Relaxed structures from a DFT study of one H2O molecule in amorphous SiOₓ with x = 1.75 (modelled as Si40O70)

They can include metastable forms, forms that only their symmetry keeps from distorting, and reference structures, such as a clean host or a free molecule. Many lattices were held, and may come from another functional. Learned potentials proposed many of the starting structures, and made any amorphous part.

A cell of the film with one added H2O (2 H, 71 O and 40 Si atoms), relaxed in r2SCAN+rVV10:
113
Lattice="11.6519 -0.2501 0.1872 -0.25 11.7529 0.1363 0.1864 0.1357 11.909" pbc="T T T"
O 5.4 3.017 0.183
O 11.439 2.804 0.52
Si 6.37 8.525 0.735
O 7.884 3.706 0.958
O 2.234 7.13 1.02
Si 11.221 4.282 1.175
O 7.881 8.46 1.327
Si 2.748 1.564 1.59
Si 9.035 4.495 1.807
O 1.256 0.966 1.91
O 8.694 6.067 1.994
O 5.389 8.245 2.005
O 2.908 3.048 2.238
O 0.296 4.692 2.43
Si 8.7 7.62 2.431
Si 2.184 7.862 2.481
O 10.176 8.264 2.489
O 1.087 9.067 2.52
O 4.151 10.448 2.455
Si 4.198 0.208 2.847
Si 4.22 8.893 2.926
Si 0.207 0.678 3.13
O 5.636 0.941 3.092
O 9.125 3.756 3.248
O 10.69 1.548 3.318
Si 11.275 9.083 3.348
O 10.997 10.682 3.32
O 1.709 6.718 3.531
Si 2.961 3.746 3.704
Si 1.177 5.184 3.691
O 8.154 1.394 3.776
O 4.378 4.54 3.826
O 8.014 7.737 3.896
Si 9.445 2.355 3.972
O 3.474 0.038 4.319
Si 6.621 1.442 4.267
O 6.689 5.516 4.529
O 4.59 8.819 4.517
O 0.974 0.807 4.561
O 2.948 2.564 4.829
O 6.272 2.938 4.764
O 11.249 8.461 4.838
Si 5.593 4.383 4.885
O 0.248 5.181 5.042
Si 7.206 6.958 5.066
Si 2.477 1.029 5.16
O 9.711 2.756 5.517
O 6.497 0.464 5.551
Si 5.362 8.166 5.802
H 3.227 10.186 5.859
O 2.482 5.509 6.23
O 8.202 6.689 6.325
O 4.989 4.608 6.382
Si 11.142 8.226 6.432
Si 0.887 5.687 6.454
O 4.4 7.158 6.627
O 0.462 7.231 6.724
O 2.761 10.049 6.699
O 5.648 9.332 6.91
Si 7.195 0.43 7.021
O 8.75 0.891 6.998
Si 9.599 2.265 7.047
Si 3.907 5.665 6.969
O 11.472 9.689 7.075
Si 9.036 7.747 7.269
O 8.231 9.185 7.311
H 3.459 9.79 7.319
Si 2.506 0.892 7.46
O 11.085 2.048 7.649
O 2.084 2.48 7.692
O 0.489 4.689 7.671
Si 6.887 9.969 7.76
O 6.366 1.453 7.991
O 8.794 3.292 8.015
Si 0.671 3.133 8.12
O 3.912 0.556 8.217
Si -0.045 10.649 8.324
O 1.089 11.779 8.312
O 3.689 5.437 8.54
Si 5.155 1.201 9.037
O 10.214 11.068 9.063
Si 8.947 6.896 9.429
O 0.281 9.467 9.386
O 6.654 9.815 9.373
Si 8.801 3.841 9.535
O 9.375 5.341 9.493
O 4.61 2.543 9.727
O 0.626 3.006 9.73
O 7.405 7.033 9.919
Si 3.59 5.888 10.082
O 5.763 0.228 10.198
O 7.351 3.803 10.261
O 2.232 6.726 10.356
O 4.818 6.896 10.387
O 9.757 2.986 10.498
O 9.94 7.648 10.457
Si 6.681 10.891 10.603
Si 9.779 11.313 10.622
O 8.172 11.557 10.679
Si 11.055 8.74 10.85
Si 11.151 2.358 10.999
O 3.599 4.557 11.019
O 10.872 0.778 11.121
Si 6.275 6.98 11.088
Si 4.217 3.066 11.204
O 10.251 10.006 11.468
Si 1.389 7.019 11.704
O 0.471 8.342 11.66
Si 6.881 4.08 11.802
O 3.209 1.996 11.913
O 0.411 5.757 11.905
O 6.46 5.626 11.96
O 6.345 10.136 11.987

A cell of the film with one added H2O (2 H, 71 O and 40 Si atoms), relaxed in r2SCAN+rVV10:
113
Lattice="11.6519 -0.2501 0.1872 -0.25 11.7529 0.1363 0.1864 0.1357 11.909" pbc="T T T"
O 5.392 3.041 0.187
O 11.419 2.784 0.515
Si 6.364 8.531 0.72
O 7.882 3.718 0.951
O 2.228 7.12 1.015
Si 11.222 4.267 1.165
O 7.873 8.451 1.313
Si 2.758 1.555 1.596
Si 9.038 4.496 1.804
O 1.262 0.968 1.919
O 8.699 6.066 2
O 5.374 8.237 1.978
O 2.931 3.033 2.255
O 0.312 4.674 2.412
Si 8.688 7.621 2.428
Si 2.18 7.854 2.478
O 10.161 8.271 2.489
O 1.075 9.052 2.514
O 4.163 10.442 2.453
Si 4.203 0.197 2.853
Si 4.217 8.884 2.918
Si 0.212 0.675 3.136
O 5.637 0.942 3.093
O 9.131 3.75 3.241
O 10.696 1.545 3.326
Si 11.268 9.082 3.343
O 10.999 10.681 3.315
O 1.709 6.704 3.524
Si 2.968 3.728 3.722
Si 1.185 5.166 3.68
O 8.156 1.39 3.771
O 4.381 4.53 3.849
O 7.989 7.743 3.885
Si 9.446 2.349 3.97
O 3.476 0.031 4.316
Si 6.623 1.439 4.268
O 4.591 8.78 4.5
O 0.974 0.793 4.572
O 6.694 5.514 4.556
O 6.283 2.936 4.772
O 11.236 8.465 4.837
O 2.943 2.548 4.85
Si 5.601 4.377 4.903
O 0.246 5.163 5.024
Si 7.205 6.967 5.074
Si 2.482 1.001 5.163
O 9.703 2.753 5.518
O 6.499 0.465 5.552
Si 5.351 8.166 5.799
O 2.477 5.494 6.222
O 8.233 6.715 6.314
O 4.988 4.595 6.4
Si 0.881 5.674 6.435
Si 11.159 8.233 6.432
O 4.397 7.147 6.626
O 0.457 7.217 6.705
O 5.625 9.324 6.916
O -0.056 9.921 6.884
Si 7.188 0.433 7.025
O 8.748 0.88 7
Si 9.588 2.259 7.045
Si 3.898 5.656 6.966
Si 9.042 7.78 7.271
O 8.218 9.204 7.309
Si 2.508 0.918 7.482
O 11.073 2.044 7.655
O 2.069 2.496 7.682
O 0.469 4.692 7.658
Si 6.86 9.972 7.758
O 6.379 1.472 7.996
O 8.78 3.289 8.008
Si 0.653 3.141 8.116
H 3.758 9.04 8.09
O 3.927 0.597 8.195
O 2.865 9.348 8.297
Si 0.006 10.622 8.333
O 1.113 11.779 8.334
O 3.66 5.441 8.538
H 2.478 8.689 8.89
Si 5.163 1.22 9.037
O 10.243 11.027 9.039
Si 8.935 6.902 9.418
O 0.276 9.427 9.401
O 6.622 9.806 9.369
Si 8.789 3.847 9.524
O 9.365 5.347 9.466
O 4.611 2.559 9.733
O 0.619 3.021 9.725
O 7.387 7.031 9.889
Si 3.578 5.892 10.078
O 5.768 0.244 10.195
O 7.343 3.815 10.257
O 2.226 6.758 10.344
O 4.807 6.899 10.37
O 9.748 2.997 10.489
O 9.91 7.641 10.474
Si 6.674 10.893 10.589
Si 9.782 11.3 10.586
O 8.175 11.544 10.628
Si 11.032 8.726 10.864
Si 11.138 2.357 10.984
O 3.578 4.566 11.021
O 10.866 0.776 11.075
Si 6.268 6.993 11.068
Si 4.21 3.077 11.209
O 10.244 10.009 11.462
Si 1.378 7.01 11.706
O 0.441 8.32 11.678
Si 6.878 4.097 11.799
O 3.207 2.005 11.918
O 0.426 5.726 11.882
O 6.459 5.645 11.95
O 6.355 10.15 11.983

A cell of the film with one added H2O (2 H, 71 O and 40 Si atoms), relaxed in r2SCAN+rVV10:
113
Lattice="11.6519 -0.2501 0.1872 -0.25 11.7529 0.1363 0.1864 0.1357 11.909" pbc="T T T"
O 5.397 3.042 0.192
O 2.092 11.012 0.326
O 11.424 2.799 0.52
Si 6.37 8.531 0.73
H 1.683 10.32 0.872
O 7.883 3.729 0.958
O 2.243 7.137 1.019
Si 11.22 4.28 1.17
O 7.876 8.473 1.333
Si 2.738 1.499 1.547
Si 9.036 4.508 1.809
O 1.226 1.011 1.956
O 8.698 6.081 2
O 5.375 8.223 1.981
O 2.944 2.979 2.246
O 0.306 4.681 2.418
Si 8.69 7.632 2.441
Si 2.191 7.85 2.49
O 10.166 8.28 2.498
O 1.083 9.064 2.497
O 4.201 10.435 2.468
Si 4.193 0.197 2.837
Si 4.232 8.882 2.932
O 5.615 0.956 3.108
Si 0.198 0.694 3.168
O 9.124 3.767 3.249
O 11.01 10.686 3.338
O 10.669 1.547 3.356
Si 11.273 9.088 3.352
O 1.702 6.706 3.529
Si 2.975 3.706 3.689
Si 1.194 5.157 3.679
O 8.135 1.408 3.78
O 4.378 4.527 3.829
O 7.999 7.748 3.902
Si 9.424 2.367 3.984
O 3.445 0.026 4.295
Si 6.603 1.449 4.28
O 6.691 5.521 4.536
O 4.59 8.779 4.511
O 0.956 0.807 4.609
O 6.269 2.945 4.789
O 11.266 8.456 4.837
O 2.947 2.555 4.852
Si 5.592 4.391 4.892
O 0.257 5.152 5.027
Si 7.195 6.967 5.079
Si 2.482 1.012 5.157
O 9.683 2.777 5.529
O 6.492 0.474 5.566
Si 5.346 8.173 5.818
O 2.48 5.493 6.225
O 8.215 6.711 6.326
O 4.992 4.63 6.389
Si 0.886 5.666 6.438
Si 11.154 8.216 6.43
O 4.367 7.179 6.638
O 0.461 7.21 6.706
O 5.66 9.342 6.898
O -0.064 9.905 6.889
Si 7.197 0.431 7.03
O 8.757 0.88 6.998
Si 9.59 2.263 7.05
Si 3.899 5.677 6.97
Si 9.041 7.763 7.278
O 8.243 9.2 7.346
Si 2.53 0.925 7.475
O 11.08 2.04 7.646
O 2.07 2.487 7.7
O 0.474 4.688 7.664
Si 6.876 9.972 7.766
O 6.395 1.466 8.013
O 8.788 3.285 8.023
Si 0.652 3.137 8.122
O 3.939 0.586 8.21
Si 0.002 10.623 8.332
O 1.173 11.715 8.301
O 3.673 5.45 8.54
Si 5.175 1.228 9.049
O 10.265 11.062 9.048
Si 8.96 6.889 9.429
O 0.294 9.437 9.396
O 6.626 9.813 9.378
Si 8.794 3.836 9.54
O 9.379 5.332 9.493
O 4.625 2.57 9.732
O 0.611 3.01 9.729
O 7.415 7.041 9.904
Si 3.593 5.918 10.075
O 5.762 0.241 10.213
O 7.345 3.809 10.264
O 2.235 6.757 10.356
O 4.824 6.926 10.368
O 9.743 2.975 10.504
O 9.952 7.627 10.471
Si 6.681 10.895 10.598
Si 9.792 11.305 10.6
O 8.182 11.543 10.64
Si 11.057 8.728 10.86
Si 11.141 2.352 11.001
O 3.61 4.595 11.019
O 10.87 0.771 11.11
Si 6.282 6.999 11.07
Si 4.215 3.099 11.208
O 10.247 9.998 11.455
Si 1.391 7.019 11.709
O 0.47 8.344 11.687
Si 6.878 4.099 11.804
H 3.038 10.737 11.798
O 3.191 2.047 11.892
O 6.461 5.648 11.947
O 0.422 5.75 11.899
O 6.343 10.15 11.99

A cell of the film with one added H2O (2 H, 71 O and 40 Si atoms), relaxed in r2SCAN+rVV10:
113
Lattice="11.6519 -0.2501 0.1872 -0.25 11.7529 0.1363 0.1864 0.1357 11.909" pbc="T T T"
O 5.381 3.026 0.201
O 11.414 2.77 0.533
Si 6.357 8.532 0.712
O 7.86 3.714 0.991
O 2.21 7.121 1.009
Si 11.212 4.258 1.17
O 8.844 -0.15 1.326
O 7.865 8.478 1.329
Si 2.756 1.552 1.6
H 8.636 10.648 1.606
Si 9.032 4.498 1.815
O 1.261 0.963 1.93
O 8.7 6.076 1.991
O 5.366 8.245 1.971
H 8.555 0.24 2.165
O 2.928 3.03 2.257
O 0.305 4.671 2.415
Si 8.682 7.625 2.432
Si 2.167 7.862 2.465
O 10.143 8.305 2.477
O 1.063 9.062 2.514
O 4.162 10.447 2.466
Si 4.217 0.206 2.857
Si 4.206 8.884 2.912
O 5.661 0.94 3.09
Si 0.214 0.68 3.151
O 9.138 3.777 3.267
Si 11.258 9.088 3.348
O 10.713 1.569 3.372
O 10.993 10.688 3.352
O 1.694 6.717 3.518
Si 2.969 3.742 3.716
Si 1.185 5.175 3.671
O 8.172 1.407 3.757
O 4.389 4.529 3.837
O 7.989 7.748 3.889
Si 9.46 2.381 3.997
O 3.507 0.064 4.332
Si 6.633 1.449 4.271
O 6.702 5.516 4.535
O 4.564 8.757 4.494
O 0.991 0.786 4.58
O 6.29 2.942 4.774
O 11.207 8.443 4.827
O 2.931 2.577 4.86
Si 5.606 4.387 4.895
O 0.254 5.16 5.021
Si 7.193 6.969 5.073
Si 2.495 1.024 5.167
O 6.537 0.469 5.548
O 9.682 2.774 5.548
Si 5.337 8.171 5.801
O 2.492 5.498 6.212
O 8.218 6.71 6.313
O 5.001 4.619 6.391
Si 0.897 5.677 6.425
Si 11.147 8.214 6.424
O 0.473 7.22 6.687
O 4.387 7.169 6.652
O 5.651 9.359 6.86
O -0.045 9.902 6.864
Si 7.205 0.428 7.033
O 8.764 0.88 7.017
Si 3.907 5.668 6.972
Si 9.588 2.266 7.074
Si 9.033 7.759 7.281
O 8.228 9.192 7.328
Si 2.517 0.925 7.483
O 11.078 2.058 7.672
O 2.062 2.485 7.727
O 0.484 4.703 7.651
Si 6.862 9.965 7.753
O 6.378 1.473 7.985
O 8.776 3.283 8.043
Si 0.653 3.162 8.136
O 3.933 0.578 8.197
Si -0.001 10.606 8.316
O 1.168 11.705 8.303
O 3.667 5.423 8.538
Si 5.172 1.213 9.034
O 10.255 11.026 9.013
Si 8.93 6.881 9.429
O 0.283 9.414 9.379
O 6.597 9.787 9.357
O 9.373 5.33 9.505
Si 8.783 3.836 9.562
O 4.611 2.544 9.736
O 0.603 3.091 9.745
O 7.382 7.003 9.903
Si 3.569 5.879 10.079
O 5.774 0.236 10.187
O 7.333 3.813 10.286
O 2.21 6.718 10.347
O 4.8 6.881 10.388
O 9.726 2.977 10.533
O 9.903 7.647 10.465
O 8.18 11.537 10.535
Si 6.686 10.885 10.568
Si 9.787 11.31 10.567
Si 11.035 8.725 10.844
O 10.927 0.771 10.997
Si 11.138 2.358 10.995
O 3.576 4.549 11.019
Si 6.26 6.974 11.079
Si 4.206 3.064 11.211
O 10.245 10.009 11.437
Si 1.364 7.001 11.696
O 0.433 8.316 11.667
Si 6.864 4.088 11.827
O 3.2 1.992 11.92
O 0.399 5.727 11.891
O 6.447 5.637 11.978
O 6.364 10.142 11.961

A cell of the film with one added H2O (2 H, 71 O and 40 Si atoms), relaxed in r2SCAN+rVV10:
113
Lattice="11.6519 -0.2501 0.1872 -0.25 11.7529 0.1363 0.1864 0.1357 11.909" pbc="T T T"
O 5.333 3.04 0.219
H 1.02 10.85 0.487
O 11.356 2.769 0.571
Si 6.303 8.531 0.734
O 7.818 3.723 0.997
O 2.156 7.123 1.021
Si 11.163 4.261 1.207
O 7.813 8.448 1.325
Si 2.716 1.553 1.635
Si 8.98 4.502 1.842
O 1.217 0.953 1.952
O 8.645 6.072 2.038
O 5.314 8.244 1.994
O 2.865 3.033 2.291
O 0.246 4.675 2.456
Si 8.622 7.631 2.451
Si 2.114 7.87 2.473
O 10.091 8.291 2.511
O 1.005 9.07 2.516
O 4.124 10.453 2.494
Si 4.174 0.208 2.884
Si 4.154 8.889 2.932
O 5.607 0.955 3.112
Si 0.166 0.679 3.18
O 9.084 3.761 3.282
O 10.662 1.559 3.371
Si 11.204 9.084 3.369
O 10.947 10.689 3.352
O 1.639 6.729 3.533
Si 1.129 5.189 3.706
O 8.122 1.401 3.811
Si 2.911 3.748 3.75
O 4.329 4.538 3.865
O 7.919 7.769 3.903
Si 9.408 2.365 4.012
Si 6.584 1.456 4.293
O 3.452 0.065 4.354
O 4.505 8.765 4.518
O 0.939 0.79 4.609
O 6.645 5.529 4.554
O 6.236 2.953 4.789
O 2.876 2.579 4.893
Si 5.554 4.397 4.915
O 11.18 8.451 4.854
O 0.201 5.174 5.059
Si 7.134 6.985 5.088
Si 2.446 1.024 5.196
O 6.454 0.486 5.579
O 9.671 2.766 5.559
Si 5.278 8.18 5.826
O 2.435 5.499 6.25
O 8.165 6.732 6.326
O 4.951 4.629 6.412
Si 0.84 5.677 6.469
Si 11.1 8.224 6.452
O 0.412 7.221 6.732
O 4.325 7.178 6.671
O 5.597 9.361 6.895
O -0.1 9.923 6.879
Si 7.145 0.444 7.05
O 8.707 0.888 7.029
Si 3.856 5.675 6.997
Si 9.547 2.265 7.084
Si 8.979 7.781 7.295
O 8.182 9.22 7.34
Si 2.477 0.904 7.514
O 11.031 2.042 7.699
O 0.437 4.687 7.691
O 2.015 2.463 7.755
Si 6.812 9.981 7.772
O 6.335 1.49 8.015
O 8.741 3.292 8.049
O 3.896 0.572 8.23
Si 0.606 3.14 8.165
Si -0.045 10.593 8.348
O 1.145 11.673 8.352
O 3.628 5.424 8.563
Si 5.131 1.221 9.064
O 10.232 11.062 9.059
Si 8.847 6.903 9.441
O 0.17 9.35 9.362
O 6.576 9.81 9.384
O 9.301 5.353 9.511
Si 8.736 3.851 9.565
O 4.55 2.545 9.763
O 0.567 3.03 9.775
O 7.288 7.01 9.881
Si 3.509 5.888 10.099
O 5.746 0.255 10.22
O 7.289 3.801 10.296
O 2.142 6.716 10.353
O 4.724 6.897 10.423
O 9.696 3.004 10.533
O 9.779 7.672 10.51
Si 6.641 10.89 10.607
Si 9.753 11.305 10.607
O 8.145 11.535 10.642
Si 10.963 8.706 10.867
Si 11.082 2.365 11.032
O 3.518 4.557 11.042
O 10.824 0.781 11.116
Si 6.195 6.989 11.087
Si 4.155 3.078 11.236
H 1.959 11.786 11.327
O 10.226 10.016 11.475
Si 1.31 6.991 11.711
O 0.334 8.267 11.69
O 1.819 10.886 11.653
Si 6.82 4.097 11.835
O 3.147 2.003 11.949
O 0.379 5.692 11.912
O 6.407 5.646 11.974
O 6.311 10.153 12

A cell of the film with one added H2O (2 H, 71 O and 40 Si atoms), relaxed in r2SCAN+rVV10:
113
Lattice="11.6519 -0.2501 0.1872 -0.25 11.7529 0.1363 0.1864 0.1357 11.909" pbc="T T T"
O 5.448 3.023 0.18
O 11.501 2.756 0.513
Si 6.436 8.522 0.689
O 7.928 3.703 0.977
O 2.275 7.103 0.99
Si 11.286 4.243 1.15
O 7.945 8.452 1.301
O 8.667 11.565 1.434
Si 2.827 1.544 1.576
H 8.803 10.62 1.594
Si 9.105 4.479 1.799
O 1.334 0.952 1.911
O 5.445 8.238 1.948
O 8.784 6.058 1.982
H 8.642 0.195 2.144
O 2.997 3.022 2.236
O 0.378 4.665 2.394
Si 8.757 7.61 2.413
Si 2.243 7.844 2.446
O 4.225 10.436 2.425
O 10.215 8.298 2.462
O 1.139 9.044 2.496
Si 4.285 0.193 2.825
Si 4.28 8.876 2.883
Si 0.288 0.669 3.132
O 5.729 0.923 3.066
O 10.779 1.549 3.347
O 9.208 3.757 3.251
Si 11.336 9.073 3.333
O 11.074 10.673 3.338
O 1.776 6.7 3.503
O 8.239 1.389 3.742
Si 3.041 3.729 3.697
Si 1.255 5.161 3.655
O 4.455 4.527 3.816
O 8.058 7.739 3.867
Si 9.529 2.36 3.979
Si 6.697 1.437 4.248
O 3.569 0.042 4.297
O 6.771 5.507 4.513
O 4.643 8.768 4.465
O 1.063 0.789 4.562
O 6.356 2.934 4.742
O 3.021 2.559 4.836
O 11.287 8.423 4.81
Si 5.674 4.379 4.871
O 0.318 5.148 5
Si 7.259 6.962 5.05
Si 2.572 1.009 5.142
O 6.592 0.464 5.531
O 9.758 2.749 5.53
Si 5.401 8.164 5.773
O 2.551 5.471 6.2
O 8.282 6.705 6.292
O 5.069 4.61 6.368
Si 0.956 5.655 6.409
Si 11.216 8.199 6.407
O 4.436 7.158 6.6
O 0.532 7.198 6.677
O 5.711 9.339 6.848
O 0.028 9.886 6.845
Si 3.971 5.658 6.945
Si 7.267 0.416 7.012
O 8.83 0.856 6.991
Si 9.662 2.237 7.055
Si 9.098 7.756 7.257
O 8.292 9.189 7.303
Si 2.595 0.907 7.458
O 0.539 4.675 7.629
O 11.151 2.023 7.653
O 2.135 2.467 7.694
Si 6.923 9.955 7.733
O 6.453 1.464 7.97
O 8.854 3.253 8.029
Si 0.724 3.135 8.112
O 4.01 0.566 8.176
Si 0.074 10.592 8.296
O 1.248 11.686 8.28
O 3.744 5.429 8.516
Si 5.244 1.206 9.017
O 10.332 11.018 8.992
O 6.664 9.781 9.338
Si 8.993 6.876 9.401
O 0.35 9.399 9.36
Si 8.859 3.823 9.541
O 9.429 5.323 9.464
O 4.68 2.537 9.713
O 0.688 3.06 9.721
O 7.444 7.001 9.87
Si 3.637 5.877 10.058
O 5.843 0.229 10.173
O 7.412 3.788 10.268
O 2.275 6.711 10.326
O 4.864 6.88 10.377
O 9.967 7.632 10.443
O 9.817 2.988 10.519
Si 6.757 10.88 10.548
Si 9.856 11.3 10.544
O 8.251 11.534 10.505
Si 11.099 8.71 10.823
O 10.992 0.761 10.981
Si 11.22 2.346 10.976
O 3.644 4.544 10.994
Si 6.331 6.969 11.055
Si 4.274 3.06 11.188
O 10.307 9.996 11.413
O 0.496 8.304 11.649
Si 1.429 6.989 11.676
Si 6.937 4.076 11.806
O 3.267 1.988 11.897
O 6.529 5.628 11.947
O 0.464 5.714 11.867
O 6.445 10.134 11.942

A cell of the film with one added H2O (2 H, 71 O and 40 Si atoms), relaxed in r2SCAN+rVV10:
113
Lattice="11.7108 -0.0934 -0.024 -0.0935 11.9076 -0.0671 -0.0239 -0.0672 11.7924" pbc="T T T"
Si 10.561 4.694 -0.025
O 1.151 8.424 -0.005
Si 7.883 6 0.147
O 11.215 6.182 0.14
O 2.126 5.925 0.234
O 0.168 1.287 0.415
O 4.132 4.216 0.438
O 8.997 4.84 0.366
Si 8.35 0.283 0.539
Si 5.738 3.984 0.519
O 6.44 5.441 0.571
O 10.61 10.035 0.725
Si 6.293 9.918 0.868
O 6.823 11.471 0.858
H 3.629 0.486 0.955
O 11.305 3.694 0.973
O 8.266 7.295 1.018
O 4.3 1.166 1.116
H 5.141 0.683 1.167
Si 0.308 2.448 1.527
O 4.816 9.876 1.553
O 1.894 2.668 1.731
O 8.93 0.951 1.901
O 6.041 3.264 1.943
Si 7.754 8.473 1.995
Si 10.503 9.837 2.337
O 2.674 8.613 2.597
O 9.058 9.174 2.655
O 11.221 1.881 2.843
O 0 8.976 2.816
Si 3.856 9.711 2.838
Si 2.853 3.043 2.999
Si 9.991 0.861 3.14
O 3.141 11.142 3.103
O 10.527 11.263 3.116
O 6.861 7.835 3.183
Si 5.113 3.583 3.254
O 2.142 4.415 3.512
Si 1.329 8.385 3.512
O 5.169 5.191 3.571
O 1.085 6.815 3.851
O 2.666 1.765 4.007
O 4.804 9.282 4.088
Si 3.321 0.343 4.356
O 9.21 1.263 4.51
Si 5.938 8.164 4.477
O 5.727 2.882 4.592
Si 1.898 5.596 4.561
O 4.893 0.457 4.735
Si 4.893 6.123 4.881
O 1.599 9.209 4.86
O 3.284 6.251 5.096
Si 5.851 1.536 5.5
O 2.357 11.694 5.529
O 6.939 8.776 5.612
Si 8.14 0.937 5.711
O 1.124 4.856 5.777
O 8.099 11.212 5.771
Si 1.997 10.212 6.034
O 5.48 5.378 6.183
Si 7.216 10.087 6.522
O 3.302 9.595 6.784
O 5.765 10.737 6.823
O 5.218 1.742 7.012
O 0.736 10.338 7.028
O 8.582 1.67 7.121
Si 0.933 4.51 7.347
O 7.175 3.87 7.456
O 0.872 7.75 7.498
O 11.106 3.971 7.568
Si 6.262 5.192 7.555
Si 4.46 10.286 7.661
O 7.178 6.5 7.84
O 1.774 3.238 7.939
O 7.951 9.745 7.91
Si 0.349 9.181 8.079
Si 8.216 2.852 8.219
O 10.476 9.078 8.236
Si 1.49 6.503 8.345
O 3.887 11.656 8.3
Si 4.747 1.175 8.465
O 3.116 6.638 8.469
O 9.616 5.807 8.586
Si 10.025 4.233 8.737
O 4.961 9.222 8.748
O 5.206 5.025 8.771
Si 8.354 6.767 8.934
Si 8.994 8.963 8.865
O 3.728 2.177 9.194
Si 2.173 2.556 9.36
O 1.151 9.486 9.435
O 6.017 0.982 9.461
Si 4.138 5.953 9.556
O 1.281 1.261 9.782
O 0.867 6.617 9.837
Si 7.067 2.043 10.123
O 10.651 4.051 10.243
O 4.887 7.169 10.337
Si 4.792 8.776 10.28
O 10.877 11.437 10.335
O 7.796 6.319 10.382
O 9.015 9.603 10.361
O 2.049 3.639 10.569
Si 0.624 0.345 10.949
O 3.382 9.31 10.85
Si 1.795 9.557 10.903
O 6.252 3.14 11.007
O 6.02 9.383 11.127
O 8.056 1.326 11.188
Si 3.026 4.784 11.206
Si 9.777 10.69 11.298
Si 0.899 6.787 11.442
O 1.548 11.081 11.422

A cell of the film with one added H2O (2 H, 71 O and 40 Si atoms), relaxed in r2SCAN+rVV10:
113
Lattice="11.7108 -0.0934 -0.024 -0.0935 11.9076 -0.0671 -0.0239 -0.0672 11.7924" pbc="T T T"
Si 10.578 4.666 0.009
O 1.126 8.399 0.018
O 2.198 5.945 0.22
Si 7.903 5.977 0.18
O 11.26 6.14 0.164
O 0.21 1.251 0.416
O 4.153 4.188 0.393
Si 8.395 0.303 0.506
Si 5.754 3.925 0.513
O 9.036 4.852 0.471
O 6.472 5.375 0.641
O 10.661 10.052 0.7
O 6.883 11.49 0.784
Si 6.228 9.996 0.864
O 11.356 3.657 0.971
O 8.186 7.338 0.972
H 3.747 7.071 1.351
Si 0.34 2.403 1.534
H 5.209 6.556 1.471
O 4.756 10.15 1.531
O 4.642 7.33 1.617
O 1.931 2.608 1.767
O 8.956 0.986 1.872
O 5.968 3.153 1.925
Si 7.69 8.524 1.965
Si 10.486 9.854 2.306
O 2.596 8.765 2.564
O 9.017 9.238 2.562
O -0.066 8.964 2.843
Si 3.824 9.825 2.8
O 11.24 1.868 2.852
Si 9.989 0.863 3.128
Si 2.815 3.058 3.063
O 10.522 11.269 3.102
O 6.92 7.857 3.215
O 3.088 11.234 3.162
Si 5.102 3.542 3.266
O 2.103 4.455 3.475
O 5.193 5.152 3.532
Si 1.303 8.45 3.515
O 1.126 6.866 3.851
O 4.79 9.332 4.019
O 2.629 1.836 4.129
Si 3.263 0.388 4.444
Si 5.897 8.197 4.423
O 9.192 1.244 4.496
O 5.735 2.862 4.599
Si 1.897 5.623 4.557
O 4.836 0.474 4.822
Si 4.914 6.132 4.818
O 1.563 9.253 4.877
O 3.311 6.204 5.09
Si 5.849 1.531 5.537
O 6.846 8.78 5.624
O 2.282 11.739 5.601
Si 8.138 0.909 5.709
O 1.121 4.87 5.769
O 8.092 11.187 5.784
O 5.565 5.417 6.108
Si 1.96 10.236 6.067
Si 7.189 10.071 6.534
O 3.291 9.63 6.781
O 5.765 10.769 6.863
O 8.601 1.655 7.106
O 5.247 1.778 7.055
O 0.707 10.324 7.072
Si 0.958 4.5 7.34
O 7.213 3.872 7.403
Si 6.293 5.189 7.501
O 0.861 7.723 7.496
O 11.142 3.949 7.601
Si 4.445 10.308 7.675
O 1.819 3.227 7.914
O 7.192 6.488 7.861
O 7.93 9.692 7.911
Si 0.323 9.144 8.093
Si 8.232 2.85 8.187
O 10.451 9.024 8.242
Si 1.501 6.49 8.342
O 3.875 11.684 8.31
Si 4.764 1.184 8.493
O 3.125 6.649 8.454
O 9.641 5.803 8.579
Si 10.036 4.225 8.744
O 5.195 4.988 8.679
O 4.927 9.238 8.76
Si 8.973 8.939 8.887
Si 8.362 6.73 8.965
O 3.758 2.193 9.239
Si 2.192 2.557 9.35
O 6.035 0.963 9.482
Si 4.175 5.942 9.496
O 1.127 9.421 9.451
O 1.31 1.263 9.78
O 0.887 6.578 9.842
Si 7.107 2.031 10.097
O 10.608 4.038 10.27
O 4.975 7.134 10.257
Si 4.793 8.74 10.281
O 10.913 11.434 10.302
O 7.819 6.184 10.391
O 9.019 9.618 10.363
O 2.045 3.66 10.544
Si 0.663 0.322 10.936
O 3.356 9.174 10.86
Si 1.789 9.513 10.91
O 6.283 3.119 10.996
O 8.137 1.353 11.144
O 5.982 9.387 11.14
Si 3.058 4.784 11.158
Si 9.813 10.704 11.279
Si 0.919 6.767 11.444
O 1.576 11.049 11.388
